Relaxed surfaces of TlNaS (Pnma)

Miller indices refer to the conventional cell with roughly a = 7.5 Å, b = 4.5 Å, c = 8.2 Å. A slab's termination, or an adsorbate's site, needn't be the most stable one. Unless it was free, the lattice is the bulk crystal's, which may come from another functional.

A (100) slab (8 Na, 8 S and 8 Tl atoms), relaxed in PBEsol:
24
Lattice="4.6648 0 0 0 8.4647 0 0 0 29.1849" pbc="T T F"
Tl 1.166 2.623 7.603
Na 1.166 7.618 8.378
S 3.499 0.884 8.975
S 1.166 4.928 9.172
Na 3.499 3.689 9.887
Tl 3.499 7.01 10.781
Tl 1.166 1.605 11.082
Na 1.166 4.95 11.976
S 3.499 3.466 12.773
S 1.166 7.718 12.754
Na 3.499 0.69 13.564
Tl 3.499 5.77 14.474
Tl 1.166 2.695 14.711
Na 1.166 7.775 15.621
S 3.499 0.746 16.431
S 1.166 4.999 16.412
Na 3.499 3.515 17.209
Tl 3.499 6.86 18.103
Tl 1.166 1.454 18.404
Na 1.166 4.775 19.298
S 3.499 3.537 20.013
S 1.166 7.581 20.21
Na 3.499 0.847 20.807
Tl 3.499 5.842 21.582
